Relaxed crystal structures

Ag2GeP2 (I-42d), relaxed in r2SCAN+rVV10:
{"group": "I-42d", "cell": {"a": 6.654, "c": 8.568}, "sites": [["Ag", "8d", 0.5569, 0.25, 0.125], ["Ge", "4a", 0, 0, 0], ["P", "8d", 0.1818, 0.25, 0.125]]}

Li2TiP2 (I-42d), relaxed in r2SCAN+rVV10:
{"group": "I-42d", "cell": {"a": 6.274, "c": 9.602}, "sites": [["Li", "8d", 0.6055, 0.25, 0.125], ["Ti", "4a", 0, 0, 0], ["P", "8d", 0.2105, 0.25, 0.125]]}

NiSi2P2 (P21/c), relaxed in r2SCAN+rVV10:
{"group": "P2_1/c", "cell": {"a": 4.559, "b": 4.592, "c": 7.258, "beta": 100}, "sites": [["Ni", "2a", 0, 0, 0], ["Si", "4e", 0.1878, 0.3151, 0.2462], ["P", "4e", 0.379, 0.6594, 0.0774]]}

RuAs2P2 (P21/c), relaxed in r2SCAN+rVV10:
{"group": "P2_1/c", "cell": {"a": 4.895, "b": 4.892, "c": 7.191, "beta": 99.73}, "sites": [["Ru", "2a", 0, 0, 0], ["P", "4e", 0.2013, 0.3077, 0.2478], ["As", "4e", 0.3752, 0.6587, 0.0914]]}

Au2SiP2 (I-42d), relaxed in r2SCAN:
{"group": "I-42d", "cell": {"a": 6.561, "c": 8.344}, "sites": [["Au", "8d", 0.5486, 0.25, 0.125], ["Si", "4a", 0, 0, 0], ["P", "8d", 0.1743, 0.25, 0.125]]}

ThAu2P2 (I41/amd), relaxed in r2SCAN:
{"group": "I4_1/amd", "origin": 2, "cell": {"a": 5.886, "c": 12.696}, "sites": [["Th", "4a", 0, 0.75, 0.125], ["Au", "8d", 0, 0, 0.5], ["P", "8e", 0, 0.25, 0.6469]]}

Li2HfP2 (P-3m1), relaxed in r2SCAN+rVV10:
{"group": "P-3m1", "cell": {"a": 3.825, "c": 6.557}, "sites": [["Hf", "1a", 0, 0, 0], ["Li", "2d", "1/3", "2/3", 0.6233], ["P", "2d", "1/3", "2/3", 0.2249]]}
